Relaxed structures: Hg0.25Cd0.6875Mg0.0625Te/In0.875Al0.125Sb on InSb(110)

Each layer is strained to the substrate's lattice, and an alloy is one quasirandom cell.

A superlattice of the two layers (Al4Cd22Hg8In28Mg2Sb32Te32), relaxed in r2SCAN:
128
Lattice="9.2306 0 0 0 13.054 0 0 0 36.674" pbc="T T T"
Hg 0.008 0.005 1.021
Hg 4.607 0.023 0.952
Hg 4.628 6.654 0.976
Cd 9.213 6.55 1.052
Te 6.918 11.304 1.081
Te 2.33 4.893 1.161
Te 6.901 4.863 1.189
Te 2.312 11.349 1.245
Te 4.623 1.502 3.411
Hg 2.308 3.137 3.432
Cd 6.922 9.644 3.42
Te 9.219 1.513 3.453
Cd 6.917 3.145 3.459
Te 0.034 8.065 3.459
Te 4.583 8.072 3.474
Mg 2.309 9.667 3.484
Te 2.309 4.786 5.745
Te 2.308 11.307 5.728
Te 6.926 11.324 5.703
Cd 4.61 12.949 5.74
Te 6.923 4.793 5.751
Cd 0.002 6.421 5.759
Cd 4.615 6.419 5.759
Cd 0.009 12.95 5.768
Cd 6.926 9.698 8.018
Te 0 1.53 8.067
Te 4.616 1.522 8.053
Cd 2.311 3.154 8.054
Cd 6.92 3.161 8.061
Te 0.002 8.061 8.061
Te 4.616 8.068 8.053
Cd 2.307 9.701 8.052
Te 6.923 11.305 10.346
Te 2.301 4.799 10.353
Te 6.926 4.803 10.361
Hg 4.611 6.441 10.372
Cd 9.229 6.443 10.379
Te 2.309 11.291 10.386
Hg 0.005 12.942 10.374
Hg 4.612 12.947 10.374
Cd 6.919 3.161 12.649
Te 4.62 1.522 12.696
Te 9.225 1.527 12.684
Hg 2.309 3.161 12.655
Te 0.03 8.085 12.685
Te 4.588 8.09 12.685
Mg 2.308 9.686 12.656
Cd 6.924 9.683 12.658
Te 2.312 11.285 14.931
Te 2.31 4.791 14.98
Te 6.924 4.794 14.956
Cd 0.002 6.418 14.97
Cd 4.616 6.418 14.96
Te 6.924 11.302 14.982
Cd 0.009 12.919 14.968
Cd 4.612 12.928 14.999
Te 0.002 1.566 17.254
Te 4.618 1.567 17.299
Cd 6.928 3.247 17.328
Te 0.001 8.074 17.294
Te 4.617 8.088 17.271
Cd 2.305 9.761 17.325
Cd 2.307 3.242 17.351
Cd 6.929 9.761 17.368
Sb 2.308 11.466 19.524
Sb 2.314 4.901 19.587
Sb 6.921 4.913 19.559
Sb 6.926 11.468 19.573
In 0.005 0.013 19.657
In 4.613 0.005 19.707
In 0.005 6.516 19.707
In 4.615 6.515 19.662
Sb 9.23 1.73 21.888
In 2.332 3.342 21.934
In 6.903 3.337 21.886
Sb 0.003 8.308 21.889
Sb 4.617 8.276 21.857
In 2.326 9.931 21.873
In 6.908 9.929 21.925
Sb 4.622 1.649 22.012
Al 4.631 0.062 24.194
In 9.212 0.053 24.161
Sb 2.309 5.038 24.196
Sb 6.923 5 24.162
In 4.634 6.652 24.16
In 9.213 6.654 24.171
Sb 2.395 11.595 24.163
Sb 6.833 11.522 24.28
Sb 0.001 1.731 26.425
Sb 4.614 1.66 26.358
In 2.325 3.334 26.437
In 6.905 3.329 26.427
Sb 4.704 8.343 26.428
Sb 9.138 8.365 26.426
In 2.318 9.896 26.423
Al 6.907 9.909 26.446
In 4.63 0.065 28.697
In 9.211 0.063 28.69
Sb 2.315 4.998 28.718
Sb 6.913 4.973 28.723
In 4.627 6.633 28.679
In 9.215 6.639 28.687
Sb 6.92 11.449 28.651
Sb 2.306 11.519 28.726
Sb 9.223 1.712 30.979
In 2.325 3.332 31.021
In 6.905 3.325 31.02
Sb 0.001 8.28 30.993
Sb 4.614 8.258 30.979
In 2.319 9.903 31.034
In 6.911 9.899 31.026
Sb 4.623 1.636 31.062
Al 4.632 0.065 33.253
In 9.207 0.068 33.269
Sb 2.3 5.035 33.29
Sb 6.929 5.005 33.286
In 4.629 6.641 33.28
In 9.214 6.672 33.301
Sb 2.389 11.61 33.295
Sb 6.835 11.529 33.36
Sb 4.614 1.636 35.419
In 2.322 3.286 35.494
In 6.908 3.279 35.507
Sb 4.709 8.353 35.512
In 2.295 9.847 35.506
Al 6.927 9.887 35.51
Sb 0.001 1.7 35.554
Sb 9.127 8.333 35.568
